Relaxed structures from a DFT study of Zn on Ga's site at the Ga core of the 90° Shockley partial in GaP (F-43m)

They can include metastable forms and reference structures, such as a clean host or a free molecule. Learned potentials proposed many of the starting structures, and made any amorphous part.

The defect in the dipole's cell (Ga287P288Zn, charge +1), relaxed in r2SCAN:
576
Lattice="18.8726 -18.9398 0.0166 21.1277 18.9398 -0.0294 0 0 15.4207" pbc="T T T"
P 19.645 -16.178 0.015
Ga 21.848 -15.377 0.02
P 15.073 -13.016 0.013
P 21.747 -13.015 0.011
Ga 17.305 -12.225 0.013
P 10.559 -9.858 0.023
P 17.276 -9.859 0.007
Ga 19.506 -9.074 0.005
P 19.546 -6.709 0.001
Ga 28.375 -5.96 0.017
Ga 8.268 -5.841 0.021
P 28.44 -3.593 0.012
P 8.211 -3.49 0.025
Ga 3.664 -2.76 0.02
Ga 1.062 0.397 0.021
P 34.08 2.713 0.004
P 7.326 2.797 -0.005
Ga 22.577 3.566 -0.013
Ga 36.308 3.561 -0.009
P 16.053 5.94 -0.006
P 22.681 5.924 -0.006
P 29.431 5.865 0.034
Ga 18.272 6.713 -0.009
Ga 24.924 6.707 0.001
Ga 31.678 6.69 0.002
P 11.669 9.054 -0.012
P 18.289 9.066 -0.002
P 24.957 9.072 -0.001
Ga 13.878 9.815 0.022
Ga 20.503 9.864 -0.008
Ga 27.194 9.87 0.012
P 20.464 12.225 -0.01
P 27.174 12.237 -0.002
Ga 16.05 12.944 -0.008
Ga 22.682 13.018 -0.011
P 22.571 15.38 -0.018
Ga 18.126 16.148 -0.02
P 3.314 -0.402 0.08
Ga 7.687 0.432 0.074
Ga 29.416 3.478 0.087
P 13.852 12.16 0.066
Ga 30.661 -2.893 0.222
P 31.264 -0.6 0.748
P 33.33 -0.601 1.642
Ga 10.612 0.639 1.696
P 11.767 -3.466 1.809
P 16.325 -16.173 1.937
Ga 18.542 -15.373 1.943
P 18.428 -13.015 1.938
P 25.034 -12.971 1.921
Ga 13.914 -12.256 1.942
Ga 20.644 -12.225 1.937
P 13.909 -9.872 1.935
P 20.612 -9.865 1.93
P 27.214 -9.846 1.916
Ga 16.154 -9.077 1.937
Ga 22.824 -9.068 1.93
Ga 29.437 -9.135 1.926
P 29.432 -6.803 1.932
P 16.197 -6.704 1.937
P 22.857 -6.71 1.925
P 9.451 -6.633 1.939
Ga 18.443 -5.923 1.929
Ga 25.072 -5.934 1.923
Ga 11.716 -5.83 1.894
P 18.573 -3.555 1.928
P 25.169 -3.572 1.916
Ga 33.752 -2.923 1.931
Ga 14.065 -2.79 1.899
Ga 20.821 -2.753 1.916
Ga 27.382 -2.821 1.932
P 27.708 -0.461 1.863
P 14.507 -0.419 1.941
P 21.143 -0.398 1.897
Ga 16.783 0.401 1.913
Ga 23.41 0.409 1.85
Ga 37.758 0.409 1.895
P 4.073 2.763 1.93
P 17.016 2.758 1.913
P 23.695 2.76 1.904
P 10.482 2.933 1.881
Ga 32.839 3.435 1.932
Ga 25.978 3.526 1.915
Ga 6.232 3.626 1.907
Ga 12.701 3.642 1.943
Ga 19.25 3.556 1.913
P 32.793 5.837 1.92
P 19.352 5.915 1.92
P 26.053 5.898 1.922
P 12.748 5.973 1.916
Ga 14.967 6.708 1.931
Ga 21.577 6.717 1.92
Ga 8.353 6.761 1.881
P 14.978 9.05 1.945
P 21.611 9.078 1.922
P 28.335 9.065 1.939
Ga 17.184 9.839 1.928
Ga 23.84 9.874 1.923
P 17.147 12.193 1.929
P 23.814 12.24 1.92
Ga 19.346 12.999 1.919
Ga 26.046 13.048 1.923
P 19.234 15.358 1.907
Ga 21.429 16.165 1.907
P 21.112 18.527 1.909
Ga 9.439 -9.025 1.953
Ga 31.628 -6.055 2.037
P 4.827 -3.525 1.959
Ga 7.07 -2.7 1.955
Ga 4.47 0.408 1.986
Ga 28.311 6.676 1.965
P 6.772 -0.326 2.102
P 30.49 2.655 2.066
P 31.588 -3.718 2.17
Ga 29.861 0.367 2.374
P 11.299 -0.396 3.666
Ga 26.602 0.387 3.741
Ga 34.303 0.386 3.717
Ga 26.11 -9.103 3.849
P 12.818 -6.655 3.846
Ga 21.773 -5.919 3.85
P 28.331 -3.767 3.847
P 21.895 -3.557 3.842
Ga 24.119 -2.765 3.839
Ga 10.741 -2.735 3.779
P 24.394 -0.408 3.811
P 36.599 -0.417 3.763
Ga 1.08 0.401 3.843
Ga 20.058 0.404 3.836
P 34.051 2.735 3.838
P 13.742 2.777 3.837
P 20.335 2.759 3.836
Ga 36.301 3.549 3.827
Ga 22.584 3.559 3.832
P 22.69 5.923 3.842
P 9.449 6.042 3.816
Ga 11.666 6.748 3.85
Ga 18.257 6.698 3.849
Ga 24.934 6.714 3.846
P 24.974 9.087 3.847
Ga 20.496 9.856 3.85
P 20.458 12.216 3.846
P 27.217 12.286 3.849
Ga 22.673 13.01 3.844
P 22.553 15.37 3.838
Ga 18.126 16.167 3.826
P 19.649 -16.179 3.868
Ga 21.852 -15.378 3.875
P 15.069 -13.028 3.864
P 21.743 -13.022 3.866
Ga 17.302 -12.234 3.864
Ga 23.941 -12.222 3.864
P 10.559 -9.87 3.874
P 17.279 -9.87 3.86
P 23.906 -9.872 3.857
Ga 19.507 -9.08 3.857
Ga 12.796 -9.041 3.862
P 26.116 -6.765 3.851
P 19.55 -6.716 3.852
Ga 28.337 -6.087 3.859
Ga 15.078 -5.888 3.861
Ga 8.337 -5.788 3.873
P 34.841 -3.622 3.875
P 15.183 -3.508 3.865
P 8.345 -3.374 3.878
Ga 3.635 -2.767 3.87
Ga 17.468 -2.756 3.851
P 3.312 -0.406 3.867
P 17.78 -0.398 3.874
Ga 13.495 0.429 3.893
P 27.073 2.716 3.867
P 7.261 2.895 3.862
Ga 15.959 3.556 3.85
Ga 9.425 3.725 3.854
P 16.041 5.909 3.855
P 29.425 5.857 3.918
Ga 31.679 6.675 3.857
P 11.665 9.081 3.851
P 18.283 9.053 3.852
Ga 13.885 9.805 3.882
Ga 27.217 9.899 3.858
P 13.869 12.139 3.922
Ga 16.05 12.96 3.862
Ga 29.401 3.47 3.984
Ga 30.447 -2.921 4.1
Ga 7.712 0.589 4.126
P 29.88 -0.613 4.643
Ga 9.912 0.591 5.257
P 27.804 -0.604 5.507
P 33.425 -0.467 5.692
Ga 23.376 0.419 5.749
Ga 37.734 0.398 5.703
P 10.51 2.839 5.707
P 21.125 18.538 5.739
P 16.302 -16.182 5.787
Ga 18.528 -15.385 5.794
P 18.419 -13.025 5.793
P 25.031 -12.975 5.805
Ga 13.949 -12.223 5.794
Ga 20.637 -12.234 5.794
P 13.929 -9.852 5.784
P 20.606 -9.873 5.787
P 27.213 -9.842 5.782
Ga 16.169 -9.068 5.784
Ga 22.817 -9.077 5.783
Ga 29.433 -9.116 5.799
Ga 9.441 -9.037 5.803
P 29.431 -6.78 5.806
P 16.211 -6.701 5.775
P 22.846 -6.721 5.779
P 9.449 -6.642 5.803
Ga 25.06 -5.957 5.779
Ga 18.453 -5.92 5.776
Ga 11.708 -5.839 5.788
P 4.801 -3.558 5.792
P 18.584 -3.556 5.766
P 25.136 -3.605 5.775
P 11.757 -3.442 5.799
Ga 27.345 -2.912 5.757
Ga 20.828 -2.754 5.768
Ga 33.734 -2.832 5.788
Ga 7.021 -2.711 5.792
Ga 14.076 -2.697 5.812
P 21.138 -0.399 5.758
Ga 4.288 0.396 5.833
Ga 16.671 0.402 5.816
P 4.054 2.764 5.795
P 17.021 2.753 5.775
P 23.675 2.769 5.768
Ga 19.251 3.549 5.767
Ga 32.922 3.541 5.805
Ga 6.223 3.618 5.811
Ga 12.708 3.597 5.771
Ga 25.944 3.552 5.768
P 12.748 5.944 5.763
P 19.354 5.911 5.774
P 26.042 5.917 5.781
P 32.843 5.906 5.782
Ga 14.961 6.701 5.788
Ga 21.579 6.709 5.771
Ga 28.296 6.699 5.819
Ga 8.352 6.761 5.761
P 14.979 9.045 5.805
P 21.61 9.07 5.775
P 28.329 9.079 5.794
Ga 17.187 9.831 5.78
Ga 23.839 9.861 5.775
P 17.156 12.182 5.78
P 23.804 12.224 5.771
Ga 19.348 13.007 5.772
Ga 26.032 13.022 5.772
P 19.234 15.37 5.759
Ga 21.431 16.174 5.763
Ga 31.637 -6.044 5.862
P 31.606 -3.703 5.947
P 6.478 -0.39 5.876
P 14.376 -0.336 5.917
P 30.685 2.702 5.926
Ga 31.287 0.408 6.23
P 9.772 -0.383 7.425
Ga 10.401 -2.683 7.633
P 24.544 -0.404 7.616
Ga 26.852 0.391 7.575
Ga 34.54 0.371 7.574
Ga 9.477 3.641 7.649
P 19.637 -16.18 7.727
Ga 21.837 -15.378 7.733
P 15.074 -13.021 7.724
P 21.744 -13.016 7.724
Ga 17.306 -12.228 7.723
Ga 23.935 -12.186 7.72
P 10.559 -9.862 7.734
P 17.279 -9.863 7.715
P 23.917 -9.836 7.713
Ga 12.804 -9.059 7.714
Ga 19.508 -9.075 7.714
Ga 26.128 -9.057 7.706
P 12.844 -6.681 7.695
P 19.549 -6.71 7.707
P 26.156 -6.706 7.71
Ga 28.375 -5.959 7.727
Ga 8.268 -5.884 7.733
Ga 15.102 -5.911 7.704
Ga 21.775 -5.915 7.706
P 28.44 -3.592 7.722
P 34.834 -3.647 7.702
P 8.175 -3.522 7.734
P 15.232 -3.547 7.692
P 21.902 -3.548 7.697
Ga 3.66 -2.759 7.733
Ga 17.5 -2.763 7.696
Ga 24.13 -2.751 7.695
P 17.838 -0.412 7.682
P 36.747 -0.423 7.665
Ga 1.054 0.396 7.734
Ga 20.068 0.406 7.676
P 27.109 2.737 7.671
P 34.08 2.712 7.715
P 7.325 2.776 7.708
P 20.337 2.76 7.695
P 13.813 2.885 7.699
Ga 16.004 3.613 7.701
Ga 22.578 3.566 7.696
Ga 36.309 3.558 7.702
P 22.683 5.924 7.703
P 29.431 5.865 7.744
P 9.454 5.98 7.668
P 16.074 5.952 7.71
Ga 11.664 6.723 7.689
Ga 18.281 6.725 7.703
Ga 24.925 6.707 7.71
Ga 31.678 6.686 7.712
P 11.666 9.057 7.698
P 18.297 9.076 7.709
P 24.957 9.071 7.709
Ga 13.876 9.817 7.733
Ga 20.508 9.87 7.703
Ga 27.194 9.864 7.722
P 20.466 12.229 7.701
P 27.166 12.233 7.709
Ga 16.05 12.946 7.702
Ga 22.683 13.02 7.7
P 22.569 15.38 7.693
Ga 18.126 16.149 7.691
P 3.303 -0.404 7.794
Ga 7.571 0.39 7.79
Ga 29.416 3.477 7.797
P 13.852 12.161 7.776
Ga 30.661 -2.892 7.932
Ga 13.372 0.587 7.922
P 31.264 -0.6 8.459
Ga 11.158 0.591 9.026
P 33.33 -0.601 9.353
P 11.775 -3.429 9.504
P 10.55 2.839 9.546
P 25.035 -12.98 9.63
Ga 20.643 -12.225 9.65
P 13.912 -9.876 9.645
P 20.612 -9.864 9.642
P 27.212 -9.847 9.625
Ga 16.157 -9.081 9.643
Ga 22.823 -9.065 9.641
Ga 29.434 -9.133 9.636
P 29.431 -6.801 9.643
P 16.204 -6.71 9.637
P 22.856 -6.707 9.635
Ga 18.448 -5.924 9.635
Ga 25.071 -5.929 9.635
Ga 11.715 -5.822 9.591
P 18.584 -3.557 9.628
P 25.167 -3.568 9.627
Ga 33.752 -2.923 9.642
Ga 20.829 -2.751 9.622
Ga 27.381 -2.82 9.643
Ga 14.123 -2.714 9.598
P 27.705 -0.46 9.572
P 14.649 -0.394 9.636
P 21.16 -0.397 9.591
Ga 16.842 0.397 9.629
Ga 23.419 0.41 9.553
Ga 37.763 0.408 9.612
P 4.066 2.76 9.641
P 17.047 2.759 9.622
P 23.698 2.763 9.613
Ga 32.839 3.434 9.643
Ga 25.979 3.527 9.625
Ga 6.23 3.611 9.611
Ga 19.262 3.561 9.626
Ga 12.709 3.682 9.595
P 32.793 5.836 9.632
P 19.363 5.919 9.63
P 26.055 5.9 9.633
P 12.763 6.005 9.63
Ga 14.979 6.724 9.635
Ga 21.584 6.72 9.631
Ga 8.354 6.758 9.585
P 21.615 9.082 9.632
Ga 17.19 9.848 9.638
Ga 23.843 9.875 9.635
P 17.151 12.2 9.639
P 23.814 12.24 9.631
Ga 19.35 13.003 9.63
Ga 26.045 13.043 9.641
P 19.236 15.362 9.618
Ga 21.431 16.167 9.619
P 21.119 18.529 9.631
P 16.324 -16.174 9.65
Ga 18.541 -15.374 9.657
P 18.427 -13.016 9.65
Ga 13.915 -12.26 9.652
Ga 9.443 -9.028 9.666
P 9.454 -6.633 9.655
Ga 31.627 -6.054 9.747
P 4.829 -3.531 9.667
Ga 7.065 -2.696 9.711
Ga 4.448 0.404 9.71
Ga 28.312 6.677 9.676
P 14.986 9.063 9.655
P 28.336 9.067 9.651
P 6.735 -0.337 9.842
P 30.489 2.655 9.776
P 31.588 -3.717 9.881
Ga 29.859 0.367 10.084
P 11.326 -0.347 11.255
Ga 34.303 0.387 11.428
P 12.82 -6.646 11.544
P 15.206 -3.529 11.55
Ga 10.782 -2.665 11.504
P 24.392 -0.404 11.523
P 36.599 -0.416 11.475
Ga 13.533 0.403 11.514
Ga 20.118 0.405 11.549
Ga 26.601 0.388 11.452
P 34.051 2.735 11.549
P 13.752 2.771 11.503
Ga 36.301 3.549 11.54
Ga 15.959 3.555 11.537
Ga 22.594 3.564 11.546
Ga 9.456 3.687 11.469
P 9.457 6.018 11.503
Ga 11.663 6.757 11.548
P 22.557 15.372 11.548
Ga 18.126 16.168 11.538
P 19.652 -16.178 11.583
Ga 21.854 -15.379 11.588
P 15.068 -13.028 11.576
P 21.744 -13.022 11.577
Ga 17.302 -12.233 11.575
Ga 23.942 -12.223 11.568
P 10.56 -9.867 11.588
P 17.278 -9.869 11.57
P 23.905 -9.871 11.566
Ga 19.506 -9.079 11.568
Ga 26.11 -9.103 11.557
Ga 12.796 -9.035 11.563
P 26.115 -6.764 11.562
P 19.549 -6.715 11.563
Ga 28.336 -6.086 11.57
Ga 15.086 -5.899 11.559
Ga 21.771 -5.916 11.561
Ga 8.347 -5.773 11.593
P 28.33 -3.766 11.558
P 21.894 -3.554 11.553
P 34.842 -3.621 11.586
P 8.371 -3.361 11.6
Ga 3.641 -2.768 11.586
Ga 17.488 -2.762 11.553
Ga 24.119 -2.762 11.551
P 3.327 -0.404 11.608
P 17.876 -0.411 11.564
Ga 1.09 0.402 11.57
P 27.073 2.717 11.578
P 20.351 2.763 11.55
P 7.278 2.884 11.558
P 16.048 5.911 11.559
P 22.696 5.928 11.554
P 29.426 5.859 11.63
Ga 18.262 6.7 11.555
Ga 24.939 6.718 11.558
Ga 31.679 6.678 11.568
P 11.663 9.088 11.563
P 18.287 9.055 11.561
P 24.978 9.092 11.559
Ga 13.885 9.808 11.589
Ga 20.498 9.858 11.56
Ga 27.221 9.905 11.572
P 13.869 12.142 11.633
P 20.46 12.218 11.557
P 27.225 12.292 11.562
Ga 16.051 12.962 11.573
Ga 22.675 13.012 11.556
Ga 29.401 3.471 11.695
Ga 30.445 -2.921 11.81
Ga 7.736 0.578 11.836
P 29.878 -0.613 12.353
Ga 9.977 0.638 12.889
P 27.802 -0.604 13.219
P 33.422 -0.467 13.401
Ga 37.733 0.399 13.415
P 10.505 2.88 13.385
Ga 12.694 3.609 13.393
Ga 8.361 6.751 13.446
P 16.304 -16.18 13.499
Ga 18.53 -15.383 13.507
P 18.419 -13.022 13.505
P 25.036 -12.972 13.509
Ga 13.947 -12.217 13.503
Ga 20.637 -12.232 13.504
P 20.605 -9.871 13.499
P 13.926 -9.846 13.491
P 27.217 -9.848 13.486
Ga 16.167 -9.067 13.495
Ga 22.816 -9.076 13.492
Ga 29.433 -9.115 13.51
Ga 9.443 -9.021 13.515
P 29.431 -6.779 13.518
P 16.208 -6.702 13.485
P 22.845 -6.72 13.49
P 9.458 -6.627 13.518
Ga 25.059 -5.958 13.49
Ga 18.451 -5.922 13.489
Ga 11.718 -5.805 13.485
P 4.809 -3.551 13.501
P 18.584 -3.558 13.482
P 25.134 -3.605 13.487
P 11.774 -3.431 13.5
Ga 27.344 -2.912 13.468
Ga 14.074 -2.786 13.495
Ga 20.83 -2.754 13.483
Ga 33.734 -2.832 13.498
Ga 7.043 -2.728 13.532
P 14.511 -0.419 13.476
P 21.154 -0.4 13.488
Ga 16.793 0.401 13.475
Ga 23.387 0.42 13.472
P 4.071 2.767 13.504
P 17.022 2.758 13.474
P 23.68 2.771 13.483
Ga 32.921 3.542 13.516
Ga 6.239 3.624 13.5
Ga 19.257 3.554 13.476
Ga 25.947 3.555 13.481
P 19.355 5.914 13.483
P 26.044 5.919 13.493
P 32.842 5.908 13.493
P 12.752 5.95 13.464
Ga 14.963 6.705 13.482
Ga 21.582 6.711 13.482
Ga 28.299 6.704 13.531
P 14.98 9.048 13.513
P 21.612 9.072 13.485
P 28.333 9.085 13.506
Ga 17.188 9.831 13.488
Ga 23.841 9.864 13.487
P 17.156 12.182 13.49
P 23.808 12.228 13.482
Ga 19.349 13.007 13.482
Ga 26.038 13.029 13.486
P 19.236 15.369 13.469
Ga 21.433 16.174 13.474
P 21.124 18.538 13.454
Ga 31.637 -6.043 13.573
P 6.55 -0.392 13.62
Ga 4.342 0.403 13.565
P 30.685 2.702 13.636
P 31.605 -3.703 13.657
Ga 31.285 0.409 13.94
P 9.989 -0.342 15.151
P 24.546 -0.405 15.337
Ga 26.853 0.391 15.289
Ga 34.537 0.372 15.283
Ga 9.462 3.672 15.322
Ga 23.939 -12.184 15.425
P 23.919 -9.835 15.421
Ga 12.801 -9.051 15.422
Ga 26.132 -9.063 15.412
P 12.838 -6.677 15.402
P 26.158 -6.711 15.419
Ga 15.096 -5.921 15.418
Ga 21.773 -5.916 15.419
P 15.225 -3.554 15.411
P 34.834 -3.648 15.412
P 21.899 -3.55 15.414
Ga 17.493 -2.774 15.411
Ga 24.128 -2.752 15.409
Zn 10.452 -2.693 15.361
P 17.828 -0.417 15.409
P 36.742 -0.424 15.373
Ga 20.067 0.404 15.401
Ga 13.881 0.615 15.411
P 27.111 2.736 15.383
P 20.331 2.759 15.408
P 13.739 2.897 15.387
Ga 15.997 3.6 15.402
P 9.454 6 15.375
Ga 11.668 6.72 15.393
